Relaxed point defects in Tm2C3N6 (R-3c)

Each is one defect in a periodic cell, named by the atoms that it adds and removes. Nearby atoms may have rearranged, and its site needn't be the most stable one. Unless it was free, the lattice is the bulk crystal's, which may come from another functional.

One N vacancy (C18N35Tm12, charge -3), loosely relaxed in r2SCAN+rVV10:
65
Lattice="-3.1339 -1.8094 -9.8445 -9.4018 -5.4281 0 -9.4018 5.4281 0" pbc="T T T"
Tm -12.593 -3.636 -9.76
Tm -6.227 -3.519 -9.739
N -14.561 -3.916 -8.681
N -8.14 0.333 -8.662
N -8.15 -3.972 -8.55
N -5.64 -1.679 -8.613
N -11.259 -5.04 -8.547
N -18.249 -1.794 -8.538
N -11.94 -1.807 -8.525
N -14.375 0.459 -8.466
N -11.228 1.419 -8.499
C -14.866 -3.74 -7.503
C -8.145 -0.023 -7.492
C -11.283 -5.468 -7.399
C -8.479 -3.799 -7.385
C -17.893 -1.652 -7.371
C -5.313 -1.525 -7.45
C -11.624 -1.648 -7.35
C -14.4 0.029 -7.315
C -11.573 1.561 -7.331
N -11.262 -5.89 -6.251
N -15.163 -3.588 -6.322
N -4.997 -1.342 -6.269
N -8.129 -0.386 -6.31
N -8.834 -3.661 -6.221
N -17.556 -1.467 -6.201
N -11.326 -1.466 -6.176
N -14.389 -0.399 -6.165
N -11.941 1.677 -6.161
Tm -9.382 -1.78 -5.016
Tm -12.589 3.548 -5.031
Tm -18.818 -0.058 -4.881
Tm -15.609 -1.859 -4.806
Tm -6.27 0.127 -4.833
Tm -12.651 -0.159 -4.674
N -10.014 -3.606 -3.687
N -4.371 -0.43 -3.674
N -7.537 -1.435 -3.639
N -10.622 -0.432 -3.595
N -16.973 -0.335 -3.647
N -13.172 1.811 -3.59
N -10.73 3.982 -3.63
N -6.611 1.81 -3.484
N -13.815 -1.541 -3.372
C -10.314 -3.452 -2.504
C -7.527 -1.798 -2.467
C -4.078 -0.19 -2.508
C -16.624 -0.123 -2.494
C -10.694 3.626 -2.457
C -10.347 -0.215 -2.42
C -13.48 2.01 -2.421
C -13.59 -2.076 -2.216
C -6.661 2.11 -2.202
N -7.658 2.194 -1.362
N -10.563 -3.278 -1.319
N -7.553 -2.166 -1.296
N -3.764 -0.038 -1.332
N -16.281 0.06 -1.334
N -13.768 2.249 -1.256
N -10.703 3.274 -1.283
N -10.059 -0.029 -1.246
Tm -12.766 -3.351 -0.5
Tm -6.278 3.538 -0.171
Tm -15.653 1.786 -0.053
Tm -9.319 1.856 -0.075

One N vacancy (C18N35Tm12, charge +1), loosely relaxed in r2SCAN+rVV10:
65
Lattice="-3.1339 -1.8094 -9.8445 -9.4018 -5.4281 0 -9.4018 5.4281 0" pbc="T T T"
Tm -12.53 -3.616 -9.8
Tm -15.654 1.806 -9.763
Tm -9.502 1.855 -9.758
N -8.077 0.443 -8.679
N -11.247 -5.038 -8.557
N -14.441 -4.005 -8.579
N -8.144 -4.007 -8.558
N -18.214 -1.772 -8.553
N -5.616 -1.743 -8.612
N -11.959 -1.797 -8.542
N -14.362 0.391 -8.453
N -11.294 1.428 -8.524
C -8.104 0.029 -7.515
C -11.261 -5.433 -7.397
C -14.74 -3.797 -7.409
C -8.465 -3.812 -7.392
C -17.868 -1.617 -7.389
C -11.628 -1.62 -7.377
C -5.287 -1.59 -7.437
C -14.384 -0.016 -7.297
C -11.6 1.6 -7.349
N -8.091 -0.382 -6.363
N -4.987 -1.408 -6.268
N -11.232 -5.832 -6.238
N -8.805 -3.651 -6.227
N -15.062 -3.628 -6.238
N -17.547 -1.425 -6.221
N -11.316 -1.403 -6.211
N -11.931 1.737 -6.18
N -14.366 -0.423 -6.134
Tm -15.728 -1.84 -5
Tm -9.39 -1.789 -5.048
Tm -12.532 3.618 -4.976
Tm -9.412 -5.419 -4.853
Tm -6.271 -0.013 -4.903
Tm -12.517 -0.007 -4.821
N -10.001 -3.562 -3.666
N -7.564 -1.422 -3.667
N -16.887 -0.388 -3.636
N -10.638 -0.411 -3.633
N -4.414 -0.421 -3.637
N -13.15 1.809 -3.619
N -6.91 1.808 -3.65
N -10.693 4.011 -3.599
N -13.788 -1.547 -3.225
C -10.356 -3.375 -2.511
C -7.548 -1.807 -2.503
C -16.592 -0.18 -2.466
C -10.321 -0.186 -2.47
C -4.1 -0.205 -2.473
C -13.469 1.996 -2.45
C -7.219 1.992 -2.479
C -10.674 3.62 -2.438
C -13.802 -1.946 -2.116
N -10.693 -3.149 -1.353
N -7.573 -2.192 -1.339
N -16.263 -0.01 -1.298
N -9.988 -0.001 -1.307
N -3.766 -0.018 -1.308
N -13.77 2.212 -1.284
N -7.498 2.215 -1.304
N -10.694 3.231 -1.275
Tm -12.486 -3.655 -0.108
Tm -6.281 -3.588 -0.081
Tm -9.411 1.802 -0.056

One N vacancy (C18N35Tm12, charge -1), loosely relaxed in r2SCAN+rVV10:
65
Lattice="-3.1339 -1.8094 -9.8445 -9.4018 -5.4281 0 -9.4018 5.4281 0" pbc="T T T"
Tm -12.539 -3.595 -9.791
Tm -6.253 -3.572 -9.735
N -8.112 0.397 -8.684
N -11.257 -5.049 -8.561
N -14.463 -3.988 -8.628
N -8.166 -3.983 -8.571
N -18.209 -1.825 -8.593
N -5.683 -1.649 -8.625
N -11.948 -1.794 -8.518
N -11.195 1.428 -8.51
N -14.38 0.472 -8.414
C -14.781 -3.785 -7.458
C -5.328 -1.522 -7.451
C -8.125 0.028 -7.509
C -11.287 -5.467 -7.41
C -8.488 -3.806 -7.404
C -17.893 -1.678 -7.42
C -11.629 -1.65 -7.345
C -14.391 0.021 -7.275
C -11.546 1.551 -7.345
N -11.275 -5.88 -6.256
N -15.105 -3.616 -6.292
N -5 -1.37 -6.284
N -8.101 -0.35 -6.34
N -8.833 -3.662 -6.237
N -17.591 -1.488 -6.236
N -11.325 -1.477 -6.168
N -11.926 1.647 -6.172
N -14.361 -0.434 -6.129
Tm -9.36 -1.781 -5.042
Tm -12.556 3.527 -5.031
Tm -15.719 -1.872 -4.936
Tm -18.837 -0.037 -4.905
Tm -6.273 0.119 -4.799
Tm -12.547 -0.094 -4.748
N -9.986 -3.595 -3.679
N -7.536 -1.431 -3.656
N -16.923 -0.327 -3.69
N -4.386 -0.497 -3.644
N -10.602 -0.44 -3.606
N -13.159 1.777 -3.601
N -10.722 3.987 -3.621
N -6.614 1.869 -3.522
N -13.78 -1.52 -3.209
C -10.331 -3.403 -2.521
C -7.528 -1.797 -2.486
C -4.073 -0.228 -2.492
C -16.656 -0.129 -2.511
C -10.344 -0.203 -2.428
C -13.47 1.987 -2.434
C -10.693 3.627 -2.448
C -6.741 2.201 -2.257
C -13.907 -1.895 -2.059
N -10.66 -3.175 -1.361
N -7.684 2.15 -1.376
N -7.557 -2.17 -1.317
N -16.362 0.037 -1.336
N -10.077 -0.006 -1.252
N -3.735 -0.003 -1.335
N -13.766 2.23 -1.271
N -10.711 3.277 -1.273
Tm -12.574 -3.555 -0.193
Tm -6.316 3.525 -0.203
Tm -15.669 1.791 -0.064
Tm -9.337 1.844 -0.057

One N vacancy (C18N35Tm12, charge -2, atomic moments summing to 0.7 μB), loosely relaxed in r2SCAN+rVV10:
65
Lattice="-3.1339 -1.8094 -9.8445 -9.4018 -5.4281 0 -9.4018 5.4281 0" pbc="T T T"
Tm -12.555 -3.575 -9.782
Tm -6.236 -3.568 -9.754
N -8.105 0.394 -8.67
N -14.485 -3.966 -8.634
N -8.158 -3.944 -8.569
N -18.145 -1.778 -8.586
N -5.694 -1.641 -8.647
N -11.26 -5.018 -8.548
N -11.936 -1.776 -8.514
N -11.194 1.458 -8.499
N -14.372 0.47 -8.434
C -14.799 -3.767 -7.459
C -5.324 -1.532 -7.477
C -8.124 0.016 -7.503
C -11.286 -5.464 -7.407
C -8.484 -3.787 -7.401
C -17.832 -1.643 -7.408
C -11.63 -1.652 -7.332
C -14.39 0.011 -7.294
C -11.545 1.545 -7.33
N -11.269 -5.905 -6.265
N -15.113 -3.602 -6.29
N -4.98 -1.398 -6.31
N -8.106 -0.374 -6.335
N -8.835 -3.661 -6.234
N -17.536 -1.465 -6.221
N -11.338 -1.508 -6.151
N -14.375 -0.448 -6.154
N -11.92 1.607 -6.152
Tm -9.372 -1.784 -5.03
Tm -12.549 3.481 -5.047
Tm -18.826 -0.058 -4.917
Tm -15.647 -1.869 -4.801
Tm -6.261 0.092 -4.833
Tm -12.615 -0.186 -4.666
N -9.996 -3.61 -3.682
N -7.525 -1.472 -3.669
N -4.373 -0.516 -3.668
N -16.974 -0.35 -3.642
N -10.588 -0.433 -3.593
N -13.171 1.766 -3.591
N -10.716 3.958 -3.639
N -6.643 1.768 -3.526
N -13.797 -1.552 -3.296
C -10.338 -3.392 -2.529
C -7.524 -1.797 -2.486
C -4.052 -0.241 -2.52
C -16.738 -0.107 -2.461
C -10.678 3.61 -2.463
C -10.327 -0.185 -2.419
C -13.482 1.983 -2.427
C -6.718 2.199 -2.287
C -14.133 -1.844 -2.093
N -10.664 -3.137 -1.374
N -3.702 -0.016 -1.366
N -7.557 -2.13 -1.305
N -16.493 0.102 -1.284
N -7.605 2.136 -1.347
N -13.777 2.236 -1.265
N -10.684 3.27 -1.285
N -10.058 0.026 -1.244
Tm -15.62 -1.874 -0.276
Tm -12.597 -3.52 -0.247
Tm -15.668 1.808 -0.046
Tm -9.289 1.877 -0.043

One Tm vacancy (C18N36Tm11, charge -3), loosely relaxed in r2SCAN+rVV10:
65
Lattice="-3.1339 -1.8094 -9.8445 -9.4018 -5.4281 0 -9.4018 5.4281 0" pbc="T T T"
Tm -12.542 -3.614 -9.768
Tm -9.396 1.809 -9.753
N -11.386 -5.168 -8.629
N -11.749 -1.856 -8.597
N -5.44 -1.595 -8.597
N -11.256 1.375 -8.555
N -8.445 -3.984 -8.524
N -14.432 -3.851 -8.549
N -18.248 -1.791 -8.505
N -14.241 0.061 -8.51
N -8.087 0.429 -8.509
C -11.328 -5.488 -7.451
C -8.596 -3.78 -7.351
C -14.758 -3.72 -7.381
C -11.495 -1.643 -7.423
C -5.237 -1.534 -7.412
C -8.14 0.037 -7.352
C -11.577 1.588 -7.393
C -17.886 -1.623 -7.349
C -14.354 -0.162 -7.336
N -11.234 -5.814 -6.275
N -15.11 -3.62 -6.207
N -17.553 -1.431 -6.186
N -11.253 -1.393 -6.245
N -5.035 -1.442 -6.186
N -8.157 -0.342 -6.19
N -11.9 1.765 -6.231
N -8.777 -3.595 -6.129
N -14.436 -0.4 -6.111
Tm -9.395 -1.81 -4.995
Tm -3.148 -1.817 -4.988
Tm -9.417 -5.397 -4.882
Tm -15.676 -1.81 -4.921
Tm -12.565 -0.008 -4.881
Tm -6.235 -0.029 -4.882
N -4.424 -0.486 -3.689
N -13.002 1.811 -3.704
N -10.756 4.133 -3.701
N -10.01 -3.573 -3.612
N -13.819 -1.408 -3.566
N -7.573 -1.401 -3.614
N -16.994 -0.437 -3.573
N -10.687 -0.434 -3.614
N -6.798 1.794 -3.578
C -4.189 -0.039 -2.553
C -13.521 1.843 -2.575
C -10.5 3.667 -2.578
C -10.359 -3.394 -2.452
C -7.559 -1.81 -2.46
C -10.34 -0.209 -2.462
C -13.769 -1.677 -2.368
C -16.739 -0.246 -2.386
C -7.076 1.906 -2.387
N -3.978 0.399 -1.459
N -14.019 1.87 -1.485
N -10.244 3.222 -1.494
N -10.68 -3.169 -1.295
N -7.599 -2.219 -1.309
N -9.965 -0.031 -1.312
N -13.748 -1.944 -1.177
N -16.466 -0.081 -1.208
N -7.341 2.045 -1.203
Tm -6.243 -3.604 -0.066
Tm -9.408 1.825 -0.079
Tm -3.132 1.787 -0.042

One Tm vacancy (C18N36Tm11, charge -2, atomic moments summing to 0.7 μB), loosely relaxed in r2SCAN+rVV10:
65
Lattice="-3.1339 -1.8094 -9.8445 -9.4018 -5.4281 0 -9.4018 5.4281 0" pbc="T T T"
Tm -12.541 -3.622 -9.779
Tm -9.407 1.816 -9.754
N -11.364 -5.157 -8.617
N -11.773 -1.857 -8.595
N -5.441 -1.6 -8.611
N -11.264 1.37 -8.555
N -8.42 -3.973 -8.522
N -14.433 -3.903 -8.548
N -18.246 -1.787 -8.504
N -14.268 0.058 -8.524
N -8.09 0.421 -8.518
C -11.316 -5.476 -7.439
C -14.751 -3.748 -7.379
C -11.509 -1.652 -7.423
C -5.241 -1.543 -7.423
C -8.133 0.029 -7.362
C -11.583 1.584 -7.395
C -8.558 -3.773 -7.344
C -17.887 -1.623 -7.347
C -14.372 -0.154 -7.345
N -11.233 -5.801 -6.26
N -15.09 -3.629 -6.204
N -17.557 -1.434 -6.182
N -11.257 -1.409 -6.244
N -5.027 -1.429 -6.204
N -8.141 -0.354 -6.199
N -11.908 1.762 -6.231
N -8.73 -3.596 -6.122
N -14.441 -0.387 -6.121
Tm -9.4 -1.801 -4.986
Tm -12.523 3.604 -5.006
Tm -9.416 -5.385 -4.87
Tm -15.68 -1.813 -4.923
Tm -12.55 -0.022 -4.88
Tm -6.259 -0.01 -4.857
N -4.441 -0.536 -3.684
N -13.001 1.818 -3.698
N -10.764 4.143 -3.677
N -10.012 -3.566 -3.622
N -13.828 -1.395 -3.574
N -7.579 -1.388 -3.607
N -16.995 -0.442 -3.57
N -10.687 -0.422 -3.618
N -6.797 1.799 -3.577
C -4.202 -0.084 -2.552
C -13.5 1.856 -2.561
C -10.362 -3.392 -2.463
C -7.557 -1.803 -2.454
C -10.343 -0.204 -2.464
C -10.513 3.687 -2.549
C -13.782 -1.682 -2.382
C -16.725 -0.236 -2.389
C -7.09 1.919 -2.389
N -3.985 0.362 -1.461
N -13.981 1.892 -1.464
N -10.258 3.248 -1.463
N -10.685 -3.174 -1.305
N -7.586 -2.218 -1.306
N -9.97 -0.032 -1.312
N -13.767 -1.969 -1.195
N -16.436 -0.059 -1.216
N -7.37 2.07 -1.211
Tm -12.546 -3.622 -0.08
Tm -6.237 -3.597 -0.06
Tm -9.419 1.814 -0.08

One C vacancy (C17N36Tm12, charge -4), loosely relaxed in r2SCAN+rVV10:
65
Lattice="-3.1339 -1.8094 -9.8445 -9.4018 -5.4281 0 -9.4018 5.4281 0" pbc="T T T"
Tm -12.55 -3.564 -9.801
Tm -9.398 1.828 -9.777
N -11.271 -5.03 -8.661
N -8.18 -4.043 -8.553
N -18.211 -1.769 -8.567
N -14.549 0.083 -8.554
N -14.398 -3.995 -8.536
N -11.919 -1.86 -8.507
N -5.802 -1.753 -8.497
N -8.067 0.471 -8.496
N -11.163 1.333 -8.498
C -11.358 -5.298 -7.454
C -14.731 -3.811 -7.374
C -8.477 -3.787 -7.394
C -11.581 -1.655 -7.361
C -17.817 -1.577 -7.419
C -14.463 -0.214 -7.384
C -11.61 1.556 -7.381
C -5.432 -1.602 -7.338
C -8.137 0.07 -7.34
N -11.415 -5.569 -6.274
N -17.447 -1.364 -6.281
N -12.074 1.743 -6.269
N -15.091 -3.661 -6.214
N -8.779 -3.566 -6.227
N -11.258 -1.395 -6.199
N -5.076 -1.42 -6.185
N -14.342 -0.516 -6.187
N -8.161 -0.324 -6.182
Tm -9.426 -1.854 -5
Tm -15.676 -1.822 -4.953
Tm -12.549 -0.006 -4.869
Tm -6.222 -0.032 -4.859
Tm -12.344 3.609 -4.89
Tm -18.912 -0.186 -4.781
N -10.507 3.668 -4.095
N -7.557 -1.432 -3.652
N -13.292 1.743 -3.672
N -10.045 -3.612 -3.61
N -13.794 -1.483 -3.609
N -10.69 -0.456 -3.627
N -4.396 -0.403 -3.608
N -16.827 -0.334 -3.642
N -6.788 1.795 -3.62
C -10.381 -3.415 -2.455
C -7.538 -1.799 -2.485
C -16.518 -0.157 -2.476
C -10.363 -0.192 -2.475
C -13.538 1.981 -2.5
C -13.766 -1.81 -2.43
C -4.136 -0.15 -2.437
C -7.103 1.96 -2.442
N -10.698 -3.164 -1.294
N -7.559 -2.166 -1.32
N -16.174 0.001 -1.307
N -10.011 0.016 -1.324
N -3.889 0.076 -1.263
N -7.386 2.143 -1.273
N -13.799 2.245 -1.332
N -13.775 -2.136 -1.25
N -10.506 3.586 -0.821
Tm -9.487 2.011 -0.164
Tm -6.229 -3.575 -0.055
Tm -3.126 1.786 -0.045
Tm -12.343 3.628 -0.031

One C vacancy (C17N36Tm12, charge -3, atomic moments summing to 0.9 μB), loosely relaxed in r2SCAN+rVV10:
65
Lattice="-3.1339 -1.8094 -9.8445 -9.4018 -5.4281 0 -9.4018 5.4281 0" pbc="T T T"
Tm -12.531 -3.581 -9.787
Tm -9.427 1.833 -9.758
N -11.265 -5.02 -8.578
N -11.934 -1.791 -8.558
N -5.629 -1.753 -8.576
N -11.293 1.448 -8.564
N -8.121 -4.057 -8.536
N -14.419 -3.954 -8.55
N -18.211 -1.779 -8.525
N -14.42 0.33 -8.533
N -8.095 0.437 -8.523
C -11.296 -5.4 -7.403
C -14.73 -3.787 -7.378
C -8.437 -3.834 -7.373
C -17.867 -1.634 -7.354
C -11.59 -1.628 -7.403
C -5.321 -1.596 -7.397
C -14.416 -0.053 -7.383
C -8.138 0.032 -7.367
C -11.607 1.62 -7.391
N -11.293 -5.777 -6.249
N -15.067 -3.652 -6.209
N -8.767 -3.642 -6.207
N -17.543 -1.468 -6.191
N -11.262 -1.421 -6.232
N -5.029 -1.407 -6.224
N -14.377 -0.448 -6.212
N -8.14 -0.367 -6.211
N -11.932 1.76 -6.22
Tm -9.403 -1.874 -5.019
Tm -15.667 -1.818 -4.967
Tm -12.535 -0.006 -4.887
Tm -6.24 -0.049 -4.869
Tm -12.391 3.593 -4.81
Tm -18.899 -0.154 -4.683
N -10.666 -0.43 -3.657
N -13.262 1.726 -3.657
N -10.706 3.964 -3.687
N -9.99 -3.579 -3.596
N -13.778 -1.491 -3.627
N -7.559 -1.446 -3.641
N -16.826 -0.376 -3.61
N -4.447 -0.426 -3.587
N -6.826 1.803 -3.639
C -7.536 -1.814 -2.473
C -10.329 -0.201 -2.502
C -13.553 1.97 -2.495
C -7.136 1.986 -2.465
C -10.343 -3.414 -2.44
C -13.77 -1.803 -2.443
C -16.545 -0.174 -2.439
C -4.155 -0.153 -2.429
N -10.672 -3.194 -1.278
N -7.555 -2.18 -1.306
N -13.796 -2.117 -1.259
N -16.236 0.006 -1.265
N -9.961 -0.03 -1.349
N -3.879 0.091 -1.265
N -13.862 2.244 -1.342
N -7.419 2.192 -1.297
N -10.741 3.257 -1.253
Tm -9.501 1.979 -0.262
Tm -12.526 -3.618 -0.052
Tm -12.4 3.642 -0.103
Tm -6.24 -3.572 -0.025

One interstitial N atom (C18N37Tm12, charge +1), loosely relaxed in r2SCAN+rVV10:
67
Lattice="-3.1339 -1.8094 -9.8445 -9.4018 -5.4281 0 -9.4018 5.4281 0" pbc="T T T"
Tm -12.514 -3.677 -9.813
Tm -6.282 -3.628 -9.786
Tm -9.558 1.81 -9.73
N -8.121 0.407 -8.7
N -11.228 -5.062 -8.559
N -8.134 -4.083 -8.558
N -12.018 -1.841 -8.556
N -5.672 -1.764 -8.635
N -11.37 1.405 -8.55
N -14.323 -4.194 -8.52
N -18.37 -1.797 -8.509
N -14.41 0.324 -8.504
C -5.347 -1.636 -7.456
C -8.144 -0.024 -7.541
C -11.279 -5.47 -7.404
C -14.695 -3.931 -7.385
C -8.477 -3.894 -7.397
C -17.986 -1.674 -7.355
C -11.694 -1.682 -7.386
C -11.654 1.552 -7.363
C -14.434 -0.074 -7.343
N -8.132 -0.45 -6.395
N -11.283 -5.882 -6.25
N -5.051 -1.478 -6.282
N -15.101 -3.706 -6.248
N -8.843 -3.736 -6.24
N -17.622 -1.515 -6.195
N -11.382 -1.481 -6.217
N -14.419 -0.476 -6.178
N -11.96 1.666 -6.187
Tm -9.434 -1.861 -5.094
Tm -15.767 -1.916 -5.028
Tm -12.585 3.561 -5.018
Tm -6.321 -0.077 -4.903
Tm -18.856 -0.061 -4.841
Tm -12.574 -0.072 -4.815
N -10.053 -3.617 -3.685
N -7.612 -1.51 -3.706
N -4.448 -0.467 -3.658
N -10.65 -0.441 -3.669
N -6.989 1.737 -3.662
N -13.249 1.759 -3.659
N -16.929 -0.462 -3.626
N -10.752 3.925 -3.637
N -13.821 -1.758 -3.377
C -10.4 -3.394 -2.535
C -7.586 -1.916 -2.549
C -16.528 -0.247 -2.491
C -10.229 -0.225 -2.539
C -4.096 -0.224 -2.509
C -7.272 1.953 -2.489
C -13.586 2.062 -2.521
C -10.727 3.536 -2.475
C -13.768 -2.31 -2.326
N -10.727 -3.133 -1.38
N -7.609 -2.32 -1.393
N -16.094 -0.075 -1.356
N -9.814 -0.056 -1.4
N -3.722 -0.021 -1.359
N -13.888 2.375 -1.379
N -7.526 2.21 -1.315
N -10.741 3.152 -1.311
N -12.544 0.021 -0.904
Tm -12.524 -3.65 -0.141
Tm -6.282 -3.619 -0.101
N -12.866 -0.707 -0.12
Tm -9.436 1.753 -0.087

One interstitial N atom (C18N37Tm12, charge +3), loosely relaxed in r2SCAN+rVV10:
67
Lattice="-3.1339 -1.8094 -9.8445 -9.4018 -5.4281 0 -9.4018 5.4281 0" pbc="T T T"
Tm -9.231 -5.302 -9.831
Tm -12.462 -3.698 -9.764
Tm -15.528 1.791 -9.784
N -11.834 3.071 -9.826
Tm -18.474 -3.727 -9.724
N -11.316 2.386 -8.818
N -11.125 -5.087 -8.55
N -8.036 -3.948 -8.551
N -18.058 -1.786 -8.61
N -11.791 -1.79 -8.637
N -14.175 0.346 -8.608
N -14.313 -4.08 -8.47
N -5.525 -1.843 -8.518
N -8.001 0.264 -8.525
C -11.935 2.212 -7.673
C -11.524 -1.535 -7.466
C -11.278 -5.431 -7.388
C -8.426 -3.751 -7.401
C -17.804 -1.574 -7.422
C -14.328 -0.031 -7.45
C -14.7 -3.836 -7.335
C -5.333 -1.625 -7.326
C -8.083 -0.048 -7.337
N -12.198 1.913 -6.565
N -8.841 -3.605 -6.262
N -11.269 -1.239 -6.304
N -14.43 -0.381 -6.281
N -11.383 -5.794 -6.223
N -15.116 -3.631 -6.195
N -17.572 -1.328 -6.243
N -8.14 -0.347 -6.161
N -5.133 -1.383 -6.142
Tm -15.694 -1.833 -5.052
Tm -9.553 -5.378 -4.957
Tm -9.454 -1.789 -5.002
Tm -3.265 -1.698 -4.909
Tm -12.625 -0.017 -4.885
Tm -6.345 0.045 -4.757
N -10.071 -3.597 -3.679
N -13.087 1.845 -3.679
N -10.711 3.997 -3.697
N -13.92 -1.363 -3.625
N -7.647 -1.408 -3.583
N -10.785 -0.449 -3.647
N -4.445 -0.344 -3.561
N -6.907 1.941 -3.532
N -17.179 -0.354 -3.308
C -10.327 -3.462 -2.488
C -7.551 -1.904 -2.469
C -13.778 -1.768 -2.476
C -10.415 -0.299 -2.497
C -13.392 1.971 -2.495
C -10.64 3.578 -2.55
C -4.048 -0.181 -2.411
C -7.148 2.061 -2.34
C -17.294 -0.291 -2.138
N -10.597 3.168 -1.395
N -10.551 -3.3 -1.295
N -7.509 -2.395 -1.343
N -13.688 -2.163 -1.316
N -10.008 -0.183 -1.344
N -3.63 -0.058 -1.271
N -13.683 2.13 -1.315
N -7.39 2.216 -1.137
N -17.098 -0.374 -0.846
Tm -9.413 1.593 -0.272
Tm -12.381 -3.691 -0.051

One interstitial N atom (C18N37Tm12, charge -1), loosely relaxed in r2SCAN+rVV10:
67
Lattice="-3.1339 -1.8094 -9.8445 -9.4018 -5.4281 0 -9.4018 5.4281 0" pbc="T T T"
Tm -12.583 -3.602 -9.8
Tm -6.272 -3.58 -9.805
Tm -12.512 0.072 -9.804
Tm -9.517 1.852 -9.65
N -11.74 2.141 -8.811
N -11.258 -5.003 -8.566
N -14.452 -4.013 -8.552
N -8.16 -3.958 -8.558
N -5.712 -1.745 -8.579
N -12.104 -1.864 -8.463
N -18.18 -1.716 -8.523
N -14.462 0.384 -8.537
N -8.052 0.464 -8.512
N -10.961 0.748 -8.266
C -11.665 1.667 -7.522
C -11.264 -5.379 -7.401
C -14.754 -3.786 -7.387
C -8.463 -3.771 -7.386
C -17.836 -1.558 -7.36
C -5.364 -1.561 -7.419
C -14.45 0.02 -7.369
C -8.117 0.06 -7.362
C -11.708 -1.691 -7.321
N -5.042 -1.333 -6.26
N -12.042 1.834 -6.312
N -11.23 -5.752 -6.235
N -15.076 -3.597 -6.219
N -8.786 -3.617 -6.213
N -11.332 -1.471 -6.174
N -17.514 -1.366 -6.193
N -14.396 -0.348 -6.202
N -8.138 -0.34 -6.202
Tm -3.132 -1.794 -5.083
Tm -9.414 -1.777 -5.002
Tm -15.648 -1.773 -4.944
Tm -12.516 0.082 -4.891
Tm -9.395 -5.421 -4.841
Tm -6.267 0.044 -4.85
N -4.384 -0.377 -3.661
N -13.144 1.89 -3.654
N -10.69 3.988 -3.662
N -10.008 -3.571 -3.646
N -7.551 -1.412 -3.641
N -13.807 -1.334 -3.59
N -16.937 -0.379 -3.607
N -10.626 -0.325 -3.637
N -6.848 1.859 -3.601
C -10.373 -3.384 -2.492
C -7.546 -1.784 -2.475
C -4.077 -0.161 -2.497
C -10.308 -0.116 -2.468
C -13.489 2.063 -2.493
C -10.694 3.591 -2.496
C -13.847 -1.724 -2.427
C -16.607 -0.157 -2.444
C -7.211 2.043 -2.44
N -10.717 -3.16 -1.339
N -7.583 -2.159 -1.309
N -13.925 -2.12 -1.269
N -16.258 0.03 -1.291
N -9.972 0.05 -1.302
N -3.75 0.02 -1.328
N -13.819 2.273 -1.331
N -7.548 2.258 -1.287
N -10.739 3.202 -1.339
Tm -12.596 -3.565 -0.107
Tm -6.275 -3.588 -0.074

One interstitial N atom (C18N37Tm12, charge -3), loosely relaxed in r2SCAN+rVV10:
67
Lattice="-3.1339 -1.8094 -9.8445 -9.4018 -5.4281 0 -9.4018 5.4281 0" pbc="T T T"
Tm -12.517 -3.678 -9.788
Tm -18.707 -3.516 -9.667
Tm -18.699 -0.08 -9.72
Tm -15.895 1.536 -9.472
N -8.713 -3.201 -8.785
N -14.4 -4.103 -8.558
N -11.311 -5.116 -8.52
N -18.213 -1.9 -8.48
N -5.695 -1.891 -8.47
N -11.979 -1.825 -8.536
N -8.054 0.298 -8.54
N -11.211 1.34 -8.497
N -16.829 -0.065 -8.37
N -14.082 0.536 -8.433
C -17.433 -1.062 -7.718
C -8.841 -3.385 -7.589
C -11.321 -5.479 -7.353
C -14.704 -3.88 -7.389
C -11.616 -1.629 -7.383
C -8.087 -0.044 -7.371
C -5.328 -1.69 -7.322
C -14.24 0.064 -7.32
C -11.523 1.575 -7.338
N -9.012 -3.578 -6.369
N -17.396 -1.192 -6.336
N -11.297 -5.836 -6.183
N -15.018 -3.694 -6.222
N -4.98 -1.455 -6.166
N -11.277 -1.393 -6.229
N -14.315 -0.402 -6.189
N -8.083 -0.396 -6.193
N -11.87 1.758 -6.175
Tm -15.759 -1.784 -5.09
Tm -9.378 -1.845 -5.01
Tm -18.694 -0.047 -5.031
Tm -12.5 3.586 -4.928
Tm -12.54 -0.038 -4.81
Tm -6.241 -0.023 -4.816
N -6.887 1.816 -3.655
N -9.944 -3.621 -3.644
N -13.808 -1.467 -3.605
N -7.523 -1.494 -3.641
N -4.38 -0.454 -3.588
N -16.925 -0.416 -3.608
N -10.638 -0.442 -3.612
N -13.136 1.787 -3.646
N -10.638 3.98 -3.592
C -10.295 -3.48 -2.483
C -7.542 -1.898 -2.473
C -10.309 -0.225 -2.453
C -13.546 2.03 -2.506
C -7.206 2.02 -2.486
C -13.771 -1.864 -2.446
C -4.057 -0.276 -2.409
C -16.616 -0.197 -2.439
C -10.701 3.559 -2.436
N -13.924 2.301 -1.389
N -10.636 -3.298 -1.313
N -13.766 -2.259 -1.284
N -7.601 -2.293 -1.324
N -3.719 -0.139 -1.25
N -16.283 -0.004 -1.28
N -9.961 -0.043 -1.293
N -7.505 2.25 -1.324
N -10.802 3.133 -1.288
Tm -3.116 1.682 -0.07
Tm -9.354 1.835 -0.095
